Relaxed structures: amorphous SiO2/HfO2 with an oxide layer of 75% B and 25% Sc

Each slab has the added oxide between SiO2 below and HfO2 above. Learned potentials melted, quenched and relaxed it. DFT then relaxed only its middle, for up to 12 steps.

A slab (B6Hf24O108Sc2Si24), relaxed in r2SCAN:
164
Lattice="10.5 0 0 0 10.5 0 0 0 29" pbc="T T F"
O 7.549 8.555 5.348
O 9.002 6.321 5.529
O 10.416 8.448 5.484
O 5.518 10.246 5.692
O 6.22 2.295 5.879
Si 8.935 7.883 5.889
O 3.552 1.296 5.989
O 8.865 1.651 6.072
O 2.024 6.709 6.141
O 2.268 9.375 6.101
O 0.997 1.225 6.218
O 8.237 4.099 6.339
O 0.493 4.634 6.287
Si 5.123 1.172 6.37
Si 1.264 8.144 6.388
Si 6.49 9.203 6.427
Si 2.34 0.419 6.623
Si 7.66 2.62 6.591
Si 9.44 5.14 6.557
Si 10.136 1.412 7.043
Si 1.809 5.321 7.008
O 3.163 4.462 7.31
O 5.609 8.139 7.282
O 8.773 8.165 7.497
O 7.305 10.165 7.475
O 9.89 0.076 7.921
O 0.75 8.021 7.937
O 5.156 1.197 8.007
O 9.471 5.821 8.035
O 10.246 2.674 8.071
O 2.434 0.303 8.233
O 7.465 2.416 8.195
Si 8.641 9.618 8.199
O 1.423 5.681 8.561
O 5.323 3.706 8.707
Si 4.047 4.688 8.702
O 4.529 6.225 8.713
Si 0.167 6.698 8.733
Si 5.025 7.752 8.758
Si 6.013 2.256 8.904
O 3.753 8.69 9.175
Si 2.869 9.977 9.575
Si 10.425 2.76 9.68
O 8.358 9.391 9.784
O 6.168 7.938 9.866
O 1.483 2.492 10.145
O 3.261 4.429 10.079
O 10.477 7.067 10.239
O 10.141 4.253 10.319
O 1.547 9.644 10.443
O 3.873 0.339 10.508
O 9.434 1.782 10.498
O 5.972 1.875 10.462
Si 7.349 8.54 10.78
Si 2.51 3.397 11.017
Si 4.721 1.365 11.368
O 8.181 7.286 11.411
Si 9.761 7.234 11.659
O 3.614 2.525 11.817
Si 10.468 4.413 11.9
O 6.83 9.368 12.038
Si 1.05 9.688 12.011
Si 9.584 1.61 12.136
O 1.631 4.257 12.137
O 0.344 0.626 12.303
O 10.362 8.573 12.28
O 10.095 5.854 12.498
O 9.91 3.14 12.708
O 5.265 1.018 12.836
O 8.234 1.181 12.848
O 2.275 9.42 12.977
Hf 7.078 10.388 13.734
O 4.12 4.166 14.22
Sc 2.071 4.421 14.389
Hf 4.185 1.876 14.463
O 2.112 2.244 14.558
O 2.982 6.213 14.805
Sc 2.415 8.746 14.822
O 5.47 6.309 14.874
O 0.047 1.102 15.037
B 4.308 5.473 14.985
O 5.853 8.958 15.064
O 8.686 10.048 15.055
O 3.814 10.469 15.145
O 5.986 0.868 15.15
O 0.554 8.463 15.35
B 1.191 1.741 15.496
B 9.7 0.237 15.681
O 7.86 7.35 15.715
B 5.191 10.201 15.693
Si 6.23 7.455 15.766
O 1.231 4.672 16.118
O 4.53 2.562 16.34
O 4.221 5.032 16.43
O 3.206 8.137 16.571
Hf 9.434 8.27 16.552
O 1.407 1.926 16.803
B 4.713 3.827 16.846
Hf 2.297 6.268 16.961
O 9.842 10.38 17.029
O 5.274 10.175 17.091
O 5.811 7.416 17.38
O 0.424 7.207 17.63
O 5.411 3.73 18.008
Hf 5.534 1.516 18.233
Hf 1.004 3.28 18.189
O 2.506 4.688 18.318
O 8.3 8.698 18.329
Hf 3.981 8.958 18.301
O 9.797 4.243 18.453
O 7.374 1.024 18.701
O 3.837 0.537 18.775
O 2.85 7.084 18.821
Hf 9.081 0.066 18.975
B 9.402 5.348 19.146
O 8.181 5.939 19.066
Hf 6.695 7.279 19.191
O 2.136 9.405 19.164
O 0.203 1.494 19.313
Hf 1.049 7.66 19.495
O 2.405 2.707 19.609
Hf 4.066 4.187 19.556
O 5.407 8.827 19.735
Hf 2.178 0.764 19.906
O 5.256 5.815 19.913
O 10.42 5.949 19.947
O 5.052 2.425 19.996
O 10.317 9.263 19.997
O 3.681 0.555 21.588
O 8.931 0.553 21.579
O 3.675 4.058 21.59
O 8.928 4.061 21.58
O 3.677 7.555 21.589
O 8.928 7.554 21.579
O 0.958 0.55 21.779
O 6.205 0.552 21.78
O 0.955 4.05 21.781
O 6.202 4.054 21.785
O 0.956 7.549 21.784
O 6.204 7.552 21.785
Hf 5.093 2.302 22.073
Hf 10.346 2.299 22.064
Hf 5.09 5.804 22.075
Hf 10.342 5.8 22.067
Hf 5.093 9.303 22.073
Hf 10.345 9.299 22.064
Hf 2.428 0.549 23.171
Hf 7.682 0.551 23.165
Hf 2.426 4.049 23.174
Hf 7.68 4.053 23.167
Hf 2.427 7.549 23.174
Hf 7.681 7.551 23.168
O 3.723 2.303 23.545
O 8.975 2.305 23.534
O 3.721 5.804 23.548
O 8.974 5.805 23.541
O 3.723 9.302 23.545
O 8.976 9.301 23.536
O 1.281 2.297 23.595
O 6.536 2.302 23.595
O 1.28 5.797 23.597
O 6.534 5.802 23.598
O 1.281 9.301 23.595
O 6.535 9.304 23.596

A slab (B6Hf24O108Sc2Si24), relaxed in r2SCAN:
164
Lattice="10.5 0 0 0 10.5 0 0 0 29" pbc="T T F"
O 5.884 4.93 5.438
O 6.747 2.186 5.524
O 7.482 9.965 5.59
O 4.007 6.961 5.722
O 6.456 7.503 5.736
O 4.28 2.982 5.887
O 2.08 8.963 5.93
O 2.395 1.121 6.006
Si 5.82 3.424 6.094
O 1.711 3.65 6.09
O 1.597 6.34 6.059
Si 5.43 6.338 6.165
Si 7.099 0.85 6.39
Si 2.645 7.499 6.412
O 8.898 7.745 6.449
Si 7.484 8.54 6.402
Si 2.865 2.581 6.527
O 9.919 5.189 6.509
Si 1.023 4.974 6.701
Si 1.762 10.338 6.761
O 0.201 0.15 7.09
O 5.765 0.5 7.29
Si 9.241 6.435 7.339
O 8.332 1.097 7.41
O 6.34 3.605 7.635
O 5.428 6.012 7.78
O 7.07 8.876 7.95
O 7.943 5.783 8.03
O 2.886 7.628 8.016
O 3.097 2.569 8.126
Si 9.657 0.679 8.22
O 2.472 10.2 8.204
O 1.308 4.886 8.303
Si 6.574 5.019 8.417
O 10.321 6.966 8.46
Si 6.027 9.979 8.54
Si 3.154 8.936 8.938
O 10.076 2.051 9.015
O 4.735 9.194 9.068
Si 1.629 2.441 9.3
O 9.652 9.957 9.325
Si 0.49 5.813 9.411
O 6.652 0.132 9.889
O 6.193 4.801 9.94
O 2.047 1.198 10.248
O 9.69 5.275 10.239
O 1.557 3.646 10.421
O 2.627 8.756 10.409
O 1.576 6.348 10.456
Si 9.855 9.626 10.912
Si 1.79 7.722 11.283
O 0.299 8.373 11.39
Si 7.084 10.288 11.411
Si 6.123 4.563 11.527
O 8.373 9.332 11.473
O 10.457 0.44 11.64
Si 1.502 0.897 11.76
O 7.729 4.334 11.822
Si 9.177 5.067 11.764
O 4.992 5.651 12.035
O 7.412 1.214 12.133
O 5.544 3.146 12.097
Si 1.418 3.769 12.066
O 5.953 9.519 12.321
O 10.424 4.27 12.451
O 2.748 7.265 12.519
O 2.35 10.308 12.543
O 1.585 2.267 12.643
O 8.848 6.374 12.669
O 2.562 4.688 12.758
Si 3.64 5.935 12.922
Si 6.342 2.064 12.995
B 5.337 10.08 13.396
O 5.267 0.956 13.521
B 8.247 6.153 13.918
O 6.974 5.742 14.092
O 6.967 2.81 14.292
O 4.716 9.371 14.406
Sc 2.791 10.271 14.412
O 4.038 6.065 14.487
O 9.095 6.307 14.988
O 0.872 7.022 15.008
B 10.016 7.314 15.061
O 9.574 8.569 15.328
B 7.7 2.84 15.455
O 4.096 3.812 15.53
Hf 5.747 5.18 15.576
O 3.681 0.917 15.691
O 2.047 9.039 15.718
O 8.52 1.816 15.823
Sc 2.468 5.087 15.841
B 1.735 7.753 15.828
O 7.502 3.96 16.232
O 0.8 4.272 16.237
Hf 4.998 9.956 16.478
O 6.837 9.259 16.741
O 2.334 6.947 16.783
O 6.104 6.534 16.86
Hf 3.936 2.458 16.964
O 5.824 1.344 17.096
B 9.086 1.657 17.088
Hf 8.824 9.07 17.07
O 1.905 1.942 17.373
O 9.355 0.411 17.525
O 5.522 4.089 17.663
O 4.35 8.453 17.676
O 9.308 2.763 17.884
O 2.849 4.37 17.865
O 0.101 8.124 17.927
Hf 0.712 3.837 18.116
O 3.988 0.253 18.242
Hf 7.633 4.142 18.328
O 8.142 7.771 18.51
O 9.448 5.155 18.582
Hf 6.022 7.613 18.562
Hf 2.578 7.729 18.651
Hf 2.303 0.969 19.044
Hf 5.723 0.977 19.096
O 4.062 2.435 19.223
Hf 4.444 4.556 19.244
O 4.102 6.528 19.225
Hf 9.86 7.004 19.282
O 6.63 5.719 19.45
O 6.906 2.638 19.497
O 1.333 6.245 19.471
O 1.888 9.501 19.493
O 6.402 9.619 19.487
O 1.351 2.635 19.662
O 0.093 0.83 21.181
O 5.344 0.827 21.183
O 0.089 4.317 21.191
O 5.34 4.316 21.185
O 0.091 7.816 21.181
O 5.342 7.817 21.178
O 2.617 0.82 21.372
O 7.867 0.823 21.379
O 2.614 4.316 21.385
O 7.865 4.32 21.388
O 2.613 7.814 21.369
O 7.864 7.821 21.376
Hf 1.497 2.567 21.671
Hf 6.749 2.571 21.673
Hf 1.497 6.064 21.67
Hf 6.749 6.069 21.668
Hf 1.501 9.568 21.658
Hf 6.752 9.572 21.666
Hf 4.083 0.817 22.762
Hf 9.337 0.821 22.766
Hf 4.085 4.315 22.768
Hf 9.333 4.319 22.774
Hf 4.082 7.814 22.758
Hf 9.333 7.82 22.763
O 0.125 2.567 23.145
O 5.373 2.569 23.142
O 0.124 6.072 23.142
O 5.373 6.068 23.134
O 0.125 9.572 23.125
O 5.373 9.568 23.13
O 2.934 2.563 23.197
O 8.185 2.57 23.202
O 2.935 6.07 23.194
O 8.184 6.075 23.196
O 2.934 9.565 23.183
O 8.186 9.57 23.194

A slab (B6Hf24O108Sc2Si24), relaxed in r2SCAN:
164
Lattice="10.5 0 0 0 10.5 0 0 0 29" pbc="T T F"
O 0.84 8.941 5.361
O 9.098 7.178 5.604
O 3.725 9.862 5.625
O 5.346 7.885 5.68
O 6.382 10.398 5.815
O 1.665 0.791 5.928
O 8.989 4.465 5.866
O 8.192 1.866 6.021
O 2.261 3.598 6.093
O 4.191 5.452 6.057
O 6.791 5.821 6.081
Si 9.937 8.491 6.14
Si 2.143 9.735 6.066
Si 5.168 9.394 6.248
O 8.937 9.77 6.23
Si 8.383 5.905 6.35
Si 7.77 0.373 6.529
Si 5.375 6.476 6.479
Si 1.586 2.216 6.69
Si 9.028 3.075 6.718
O 0.037 2.566 6.896
Si 2.922 4.879 6.884
O 1.899 6.135 7.123
O 2.336 8.826 7.427
O 10.449 7.977 7.595
Si 1.474 7.513 7.903
O 5.347 9.317 7.877
O 8.534 5.994 7.976
O 7.542 0.557 8.125
O 2.355 1.893 8.077
O 5.153 6.781 8.076
O 8.458 3.424 8.216
O 3.437 4.273 8.315
Si 5.214 8.133 8.991
Si 2.932 2.97 9.13
Si 8.52 4.809 9.086
O 1.613 7.099 9.453
Si 7.488 0.698 9.715
O 3.865 8.484 9.818
O 9.886 4.792 9.934
O 1.575 3.09 10.05
O 7.315 5.057 10.144
O 6.355 7.871 10.121
O 6.026 0.191 10.213
O 4.092 2.695 10.235
O 8.638 10.239 10.227
O 7.68 2.081 10.629
O 10.435 8.628 10.627
Si 1.023 7.496 10.898
O 0.331 0.862 11.115
Si 9.881 10.034 11.218
Si 1.151 2.253 11.386
Si 3.595 8.618 11.408
Si 10.241 4.821 11.516
O 0.636 6.153 11.712
Si 6.146 7.782 11.738
Si 7.367 5.134 11.762
O 2.117 8.254 11.828
Si 5.639 10.47 11.763
O 4.073 10.105 11.885
O 0.256 3.418 12.116
O 4.584 7.534 12.104
Si 7.238 2.371 12.167
Sc 4.107 2.821 12.227
O 2.407 1.971 12.323
O 6.491 3.835 12.27
O 8.852 5 12.326
O 6.52 9.241 12.342
O 6.889 6.531 12.373
O 5.921 1.405 12.515
O 9.373 9.719 12.693
O 8.405 2.235 13.22
O 3.506 4.379 13.557
B 9.338 2.28 14.242
B 3.116 3.415 14.505
O 3.897 2.29 14.567
O 0.759 8.802 14.611
Hf 9.494 9.749 14.62
O 9.963 1.162 14.655
B 1.467 7.705 14.731
O 1.086 6.394 14.779
O 2.92 7.755 14.87
O 7.5 9.882 14.89
O 9.568 3.436 15.011
B 3.975 8.688 15.176
O 3.743 9.999 15.17
Hf 3.196 5.705 15.344
O 2.194 3.867 15.395
O 5.148 8.066 15.43
O 4.869 5.092 16.023
Hf 4.203 1.137 16.205
Sc 0.324 5.004 16.169
O 9.015 8.277 16.228
B 9.331 2.917 16.342
Hf 6.866 8.737 16.29
O 8.139 2.365 16.54
O 2.09 5.793 17.129
O 10.36 3.11 17.222
O 9.272 5.518 17.15
O 5.686 10.271 17.197
O 2.74 1.601 17.32
O 5.534 2.404 17.275
O 6.674 6.895 17.633
Hf 5.444 4.378 17.776
Si 9.372 8.788 17.78
O 0.283 9.561 17.782
O 8.017 9.76 17.807
Hf 7.268 1.171 17.922
O 3.45 9.148 18.099
O 4.506 6.407 18.498
B 5.677 7.088 18.564
O 3.883 4.086 18.913
Hf 8.425 5.87 18.902
O 9.219 7.715 18.949
O 8.809 1.465 19.024
Hf 1.848 9.66 19.022
Hf 2.58 5.911 19.071
Hf 2.853 2.39 19.174
O 6.74 4.669 19.217
Hf 5.002 9.85 19.199
Hf 10.144 2.761 19.266
O 1.489 4.151 19.534
O 6.267 0.837 19.617
O 1.123 1.182 19.584
O 1.623 7.716 19.573
O 5.895 8.016 19.558
O 3.651 0.685 19.688
O 9.414 4.459 19.755
O 2.592 2.622 21.262
O 7.84 2.633 21.253
O 2.594 6.128 21.26
O 7.844 6.119 21.253
O 2.59 9.624 21.261
O 7.838 9.621 21.253
O 0.066 2.626 21.448
O 5.314 2.626 21.448
O 5.317 6.125 21.446
O 0.064 9.626 21.447
O 5.313 9.626 21.449
O 0.069 6.127 21.453
Hf 1.183 0.876 21.744
Hf 6.43 0.876 21.736
Hf 1.186 4.376 21.744
Hf 6.437 4.376 21.739
Hf 1.185 7.877 21.746
Hf 6.433 7.876 21.736
Hf 3.852 2.624 22.844
Hf 9.099 2.625 22.837
Hf 3.854 6.124 22.842
Hf 9.098 6.123 22.84
Hf 3.848 9.624 22.845
Hf 9.097 9.624 22.837
O 2.557 0.874 23.215
O 7.807 0.877 23.202
O 2.563 4.377 23.214
O 7.81 4.378 23.215
O 2.56 7.877 23.217
O 7.808 7.873 23.205
O 5 0.875 23.268
O 10.247 0.875 23.266
O 5.004 4.375 23.266
O 10.251 4.374 23.268
O 5.002 7.874 23.265
O 10.249 7.877 23.269

A slab (B6Hf24O108Sc2Si24), relaxed in r2SCAN:
164
Lattice="10.5 0 0 0 10.5 0 0 0 29" pbc="T T F"
O 9.739 0.756 5.332
O 1.187 9.284 5.462
O 8.251 6.157 5.744
O 9.006 8.667 5.66
O 8.738 3.546 5.759
Si 10.173 9.781 5.918
O 2.245 6.961 6.119
O 3.973 8.956 6.061
O 6.047 0.08 6.177
Si 9.345 2.083 6.243
O 5.645 2.652 6.269
O 3.972 4.904 6.268
O 6.487 8.022 6.33
Si 2.411 8.58 6.333
Si 8.047 7.609 6.457
Si 8.325 4.835 6.681
Si 5.438 9.182 6.736
O 3.032 2.526 6.786
O 0.265 2.458 6.909
Si 4.377 3.445 6.9
Si 6.451 1.424 6.981
Si 2.793 5.747 7.047
O 8.058 1.578 7.103
Si 1.647 2.975 7.541
O 1.712 4.614 7.519
O 6.914 4.845 7.527
O 10.213 9.863 7.539
O 9.506 5.06 7.793
O 2.159 9.079 7.869
O 8.411 7.379 8.066
O 3.34 6.514 8.36
O 5.422 9.258 8.38
O 5.941 1.275 8.514
O 4.755 3.789 8.46
O 0.404 7.352 8.463
Si 0.667 8.96 8.483
Si 9.608 6.411 8.691
Si 6.05 4.673 8.908
O 1.731 2.239 8.97
Si 5.287 0.053 9.296
O 3.741 0.46 9.378
O 5.27 5.844 9.837
O 7.07 3.834 9.882
Si 3.616 6.159 9.902
O 0.4 9.659 9.906
Si 2.826 1.578 10.05
O 9.315 6.173 10.225
O 2.774 4.874 10.428
O 6.105 10.253 10.627
O 3.742 2.651 10.904
O 2.88 7.297 10.863
O 2.168 0.747 11.268
Si 7.669 3.257 11.284
O 7.743 1.627 11.442
O 8.675 9.627 11.354
Si 10.31 9.736 11.417
Si 7.343 0.038 11.625
O 9.14 3.965 11.566
Si 2.923 3.848 11.668
Si 9.634 5.532 11.67
O 0.708 5.896 11.975
Si 1.682 7.244 12.052
O 0.638 8.494 12.089
O 1.547 3.083 12.182
O 10.463 0.642 12.269
O 6.618 3.761 12.397
Si 1.363 1.452 12.486
O 8.697 6.287 12.748
O 3.648 4.578 12.946
O 6.673 10.011 13.002
O 2.577 7.19 13.404
O 5.705 7.822 13.697
B 5.852 9.248 13.785
O 1.94 1.254 13.975
Si 6.455 3.745 13.996
Hf 4.169 6.242 14.03
Hf 7.604 6.842 14.219
O 6.106 5.335 14.348
O 5.38 2.707 14.505
O 7.932 3.548 14.628
O 5.026 9.921 14.626
O 8.02 8.645 14.755
Sc 3.529 2.278 14.855
O 0.359 9.275 15.046
B 8.694 3.008 15.599
O 8.906 6.506 15.784
Sc 1.398 0.169 15.925
O 9.855 3.769 15.863
O 3.832 5.939 15.924
B 4.522 10.134 15.883
O 3.554 0.626 15.978
O 3.126 3.687 16.109
Hf 9.447 8.583 16.118
O 8.446 1.858 16.261
O 0.913 2.053 16.538
B 0.382 3.234 16.659
B 3.681 4.778 16.654
O 4.884 9.45 16.984
Hf 9.569 5.619 17.418
O 10.226 10.149 17.389
O 2.087 9.524 17.496
O 7.888 9.23 17.613
O 0.59 4.165 17.723
O 7.888 4.524 17.661
O 0.086 7.45 17.665
Hf 8.589 0.768 17.896
O 4.122 4.674 17.987
Hf 3.68 9.466 18.62
O 3.4 7.518 18.804
O 8.556 6.655 18.939
Hf 0.588 9.021 18.876
O 6.956 1.164 18.954
O 4.599 1.017 19.059
O 9.751 1.729 19.114
B 5.858 0.497 19.255
O 2.177 2.049 19.306
Hf 3.853 2.939 19.448
Hf 7.56 8.334 19.367
Hf 0.505 3.079 19.531
Hf 7.456 4.993 19.462
O 6.104 6.72 19.527
Hf 4.199 6.016 19.597
O 5.845 9.672 19.771
O 9.268 9.394 19.877
O 5.598 4.224 20
O 9.361 4.393 19.992
O 2.577 4.539 20.023
O 2.159 9.645 19.996
O 0.53 2.995 21.614
O 4.055 2.996 21.617
O 7.543 2.993 21.62
O 0.545 8.246 21.613
O 4.065 8.247 21.61
O 7.555 8.244 21.615
O 0.546 0.273 21.805
O 4.051 0.275 21.803
O 7.549 0.275 21.812
O 0.548 5.521 21.812
O 4.053 5.522 21.813
O 7.549 5.524 21.818
Hf 2.298 4.415 22.097
Hf 5.801 4.409 22.106
Hf 9.295 4.409 22.103
Hf 2.3 9.664 22.09
Hf 5.801 9.66 22.094
Hf 9.297 9.659 22.096
Hf 0.542 1.746 23.197
Hf 4.047 1.745 23.198
Hf 7.545 1.746 23.205
Hf 0.551 6.998 23.198
Hf 4.056 7 23.198
Hf 7.554 7 23.205
O 2.296 0.605 23.615
O 5.793 0.6 23.621
O 9.298 0.6 23.623
O 2.29 3.045 23.564
O 5.795 3.043 23.583
O 9.289 3.043 23.581
O 2.302 5.858 23.621
O 5.801 5.854 23.63
O 9.304 5.853 23.627
O 2.306 8.298 23.561
O 5.806 8.296 23.573
O 9.302 8.296 23.575

A slab (B6Hf24O108Sc2Si24), relaxed in r2SCAN:
164
Lattice="10.5 0 0 0 10.5 0 0 0 28" pbc="T T F"
O 8.508 2.124 5.108
O 8 7.351 5.119
O 0.157 7.94 5.076
O 2.84 7.321 5.158
O 0.565 1.267 5.263
O 5.884 2.443 5.348
O 5.411 6.386 5.323
O 2.162 9.77 5.272
O 3.276 1.653 5.479
O 7.429 4.682 5.476
O 9.048 9.944 5.474
Si 9.534 1 5.741
Si 1.643 8.293 5.655
Si 9.2 8.319 5.725
Si 7.337 3.072 5.782
Si 6.974 6.236 5.794
Si 1.981 0.748 5.888
Si 3.934 6.487 6.017
O 3.195 5.057 6.242
Si 4.66 1.943 6.297
O 4.979 0.571 7.113
O 9.583 1.3 7.344
O 9.196 7.953 7.328
O 1.437 8.235 7.252
O 7.467 2.858 7.39
O 4.41 3.12 7.387
O 7.012 6.582 7.396
O 1.915 0.639 7.533
Si 3.121 4.091 7.53
O 4.149 7.168 7.459
O 1.792 3.168 7.662
O 7.395 0.229 7.96
Si 8.22 1.629 8.148
Si 5.835 0.018 8.366
Si 8.152 7.243 8.356
Si 1.863 1.843 8.625
O 5.545 8.967 8.642
Si 4.299 7.971 8.835
Si 1.47 8.65 8.835
O 3.372 4.842 8.931
O 8.699 5.844 9.122
O 3.034 8.935 9.171
O 0.534 1.794 9.513
O 1.096 7.234 9.51
O 8.394 1.934 9.629
O 7.856 8.19 9.599
O 3.044 1.892 9.734
O 0.546 9.731 9.692
O 5.568 0.856 9.787
O 4.502 6.891 10.026
Si 3.78 5.472 10.353
Si 0.505 0.605 10.614
Si 8.827 5.264 10.648
O 9.258 3.744 11.035
Si 1.108 6.607 10.977
O 7.468 10.27 11.024
B 2.844 1.649 11.088
Si 8.689 2.258 11.146
O 2.375 5.661 11.15
Si 7.657 8.707 11.105
O 10.169 5.969 11.222
Si 6.297 0.845 11.263
O 4.649 4.573 11.378
O 1.883 0.733 11.475
O 9.78 1.088 11.601
O 7.564 5.624 11.563
O 7.188 2.154 11.752
O 3.535 2.327 12.027
O 6.481 8.052 11.962
O 9.054 8.57 11.966
O 1.055 7.646 12.234
O 5.429 0.512 12.575
Si 4.17 3.676 12.662
Si 10.059 7.697 12.87
Hf 7.088 6.645 13.194
O 3.033 4.329 13.585
O 9.183 6.511 13.557
O 5.356 3.227 13.719
O 5.55 5.812 13.955
O 8.932 3.142 14.113
B 2.369 5.397 14.123
O 10.459 8.675 14.164
O 7.856 0.981 14.355
Hf 5.66 1.227 14.423
O 1.019 5.278 14.435
B 8.935 1.895 14.526
O 2.896 6.589 14.467
O 7.427 8.443 14.609
Hf 9.014 9.819 14.895
Sc 9.64 4.855 15.006
O 10.012 1.164 15.139
O 3.808 1.372 15.073
Sc 1.252 7.259 15.288
Hf 5.687 4.518 15.453
B 6.424 8.784 15.535
O 5.837 9.985 15.534
O 7.514 5.451 15.698
B 2.884 1.503 16.001
O 6.085 2.508 16.181
O 9.963 6.67 16.166
O 2.157 0.445 16.524
O 2.376 2.735 16.501
O 10.085 3.656 16.546
O 6.269 7.949 16.619
O 9.056 9.251 16.724
O 4.298 4.763 16.811
O 2.073 8.103 16.945
Hf 0.504 1.736 17.04
Hf 8.225 6.952 17.032
O 9.156 1.546 17.75
O 1.792 5.88 17.847
B 1.559 7.203 17.943
Hf 2.793 4.12 17.989
O 4.396 0.194 18.093
Hf 5.828 1.91 18.084
O 7.021 0.266 18.332
O 8.477 5.543 18.262
Hf 5.754 9.139 18.32
Hf 2.483 9.672 18.273
O 0.599 0.102 18.412
Hf 9.194 3.74 18.352
Hf 9.032 10.191 18.514
O 0.746 3.017 18.719
O 4.15 2.85 18.795
O 7.394 2.945 18.821
O 0.866 7.945 18.845
O 4.024 8.256 18.815
O 7.708 8.276 18.755
O 5.875 4.158 20.448
O 9.377 4.152 20.445
O 2.379 9.399 20.449
O 5.876 9.407 20.446
O 9.373 9.402 20.446
O 2.378 4.151 20.45
O 2.376 1.622 20.642
O 5.875 1.63 20.64
O 9.377 1.625 20.642
O 2.376 6.872 20.643
O 5.876 6.88 20.646
O 9.376 6.875 20.637
Hf 0.627 2.739 20.931
Hf 4.125 2.742 20.931
Hf 7.627 2.743 20.929
Hf 0.627 7.988 20.928
Hf 4.125 7.991 20.933
Hf 7.627 7.993 20.929
Hf 2.376 0.153 22.033
Hf 5.875 0.156 22.03
Hf 9.375 0.154 22.031
Hf 2.375 5.402 22.035
Hf 5.875 5.406 22.034
Hf 9.375 5.405 22.029
O 0.626 4.109 22.403
O 4.127 4.11 22.406
O 7.626 4.111 22.403
O 0.624 9.358 22.4
O 4.127 9.36 22.407
O 7.626 9.361 22.404
O 0.626 1.3 22.461
O 4.125 1.302 22.457
O 7.625 1.304 22.455
O 0.623 6.551 22.458
O 4.124 6.552 22.461
O 7.629 6.553 22.456

A slab (B6Hf24O108Sc2Si24), relaxed in r2SCAN:
164
Lattice="10.5 0 0 0 10.5 0 0 0 29" pbc="T T F"
O 2.934 7.616 5.214
O 2.021 5.082 5.368
O 2.283 10.496 5.582
O 10.009 3.853 5.733
O 4.697 5.555 5.772
Si 3.159 6.142 5.898
O 1.854 2.555 5.988
O 7.084 4.106 5.989
Si 2.674 8.983 6.096
Si 1.091 3.98 6.166
O 6.705 0.15 6.347
O 9.384 10.019 6.543
Si 2.622 1.268 6.566
O 4.266 1.364 6.554
Si 8.585 3.684 6.579
Si 6.032 5.204 6.662
O 4.204 9.258 6.673
O 8.49 2.088 6.923
O 6.965 6.523 6.916
O 1.292 8.655 6.928
Si 5.177 0.056 6.953
Si 8.154 0.487 7.074
O 9.471 7.399 7.146
Si 10.236 8.835 7.339
O 2.877 6.383 7.485
O 1.141 4.42 7.732
O 8.774 4.814 7.76
Si 8.352 6.4 7.778
O 2.164 1.002 8.126
O 5.543 4.683 8.136
Si 2.068 5.465 8.549
O 5.476 10.496 8.516
O 8.065 0.122 8.652
O 10.206 9.215 8.919
O 5.047 2.547 9.24
O 3.199 4.486 9.229
O 7.82 6.547 9.343
Si 4.754 4.111 9.352
O 10.405 1.04 9.736
Si 1.536 1.056 9.684
Si 9.299 10.319 9.677
Si 5.519 1.1 9.786
O 1.231 6.113 9.773
O 5.535 4.973 10.477
Si 6.886 5.958 10.539
O 2.174 10.293 10.511
O 6.938 1.197 10.561
O 1.883 2.38 10.628
O 3.426 6.91 10.711
O 4.42 0.936 10.954
O 8.705 9.689 11.015
Si 2.067 6.181 11.174
O 6.153 7.239 11.237
Si 3.437 10.33 11.546
B 7.44 1.929 11.623
O 7.738 5.024 11.558
Si 4.616 7.513 11.613
O 4.395 9.059 11.565
O 2.497 4.737 11.759
Si 2.047 3.219 12.006
O 6.628 2.931 12.094
O 8.62 1.733 12.209
B 6.842 4.236 12.284
O 1.249 6.954 12.355
O 9.491 7.775 12.521
Si 9.173 9.374 12.548
O 0.636 3.376 12.848
B 10.376 6.818 12.754
O 10.498 10.232 12.844
O 3.031 0.006 13.094
O 2.991 2.535 13.118
O 4.269 6.902 13.114
O 6.035 4.806 13.216
O 9.986 5.671 13.365
Sc 10.098 1.523 13.472
O 8.059 9.635 13.705
Si 5.398 6.023 13.965
Si 2.814 1.247 14.119
Si 0.342 4.509 14.105
Sc 2.541 7.004 14.735
O 6.388 7.046 14.659
O 1.363 1.097 14.823
O 1.584 5.213 14.838
O 9.933 3.526 14.998
O 4.34 5.42 15.086
O 1.311 8.382 15.203
O 9.541 0.778 15.272
O 5.966 0.595 15.445
O 3.789 1.345 15.356
Hf 7.733 10.264 15.578
B 4.846 0.917 16.089
B 4.905 4.561 16.132
Hf 0.568 9.94 16.143
O 3.866 7.787 16.192
O 6.14 4.926 16.474
Hf 5.806 7.007 16.561
Hf 9.861 2.356 16.662
O 4.023 3.756 16.745
O 6.808 8.791 16.691
O 9.28 9.242 16.787
O 7.947 1.541 16.949
O 4.605 0.745 17.453
O 1.126 3.379 17.604
O 0.202 0.856 17.748
Hf 2.647 4.66 17.837
O 1.602 6.406 17.903
O 1.635 9.378 17.922
Hf 3.136 8.024 18.083
O 4.32 6.16 18.203
O 7.092 6.79 18.196
O 9.243 3.132 18.374
Hf 8.009 8.631 18.363
B 4.786 1.276 18.684
Hf 7.661 1.955 18.878
O 5.555 2.431 18.883
O 4.88 8.537 19.012
O 7.172 10.424 19.049
O 9.961 8.162 19.269
Hf 0.469 2.982 19.534
Hf 0.439 10.178 19.529
O 2.3 4.323 19.75
Hf 0.577 6.528 19.706
Hf 5.725 6.718 19.705
O 4.321 0.666 19.831
O 1.666 1.186 19.956
O 9.411 1.154 20.015
O 2.447 7.641 19.986
O 10.151 4.786 20.082
O 7.441 3.704 20.158
O 7.226 8.287 20.222
Hf 5.739 9.791 20.672
O 4.741 5.107 20.805
Hf 5.652 3.2 20.922
O 6.574 1.396 21.15
O 7.114 6.171 21.233
O 5.106 7.787 21.437
O 1.579 9.596 21.436
O 1.214 2.952 21.561
O 1.433 6.211 21.576
O 9.59 9.571 21.559
Hf 2.79 0.96 21.698
Hf 8.429 4.639 21.816
O 9.475 6.43 21.814
Hf 8.396 0.817 21.85
O 3.838 2.778 21.851
Hf 2.733 4.572 21.875
Hf 3.021 7.996 21.884
O 9.085 2.735 22.055
O 4.017 9.92 22.122
Hf 8.092 7.939 22.221
O 7.089 9.733 22.219
O 6.52 4.152 22.595
Hf 5.647 6.016 22.674
O 3.651 6.163 22.936
Hf 0.397 9.669 23.149
Hf 0.221 2.784 23.255
Hf 0.336 6.322 23.274
O 1.609 1.001 23.361
O 9.605 0.819 23.543
O 1.69 8.047 23.515
O 1.602 4.427 23.584
O 9.626 4.61 23.596
O 6.922 7.143 23.626
O 9.663 8.08 23.699
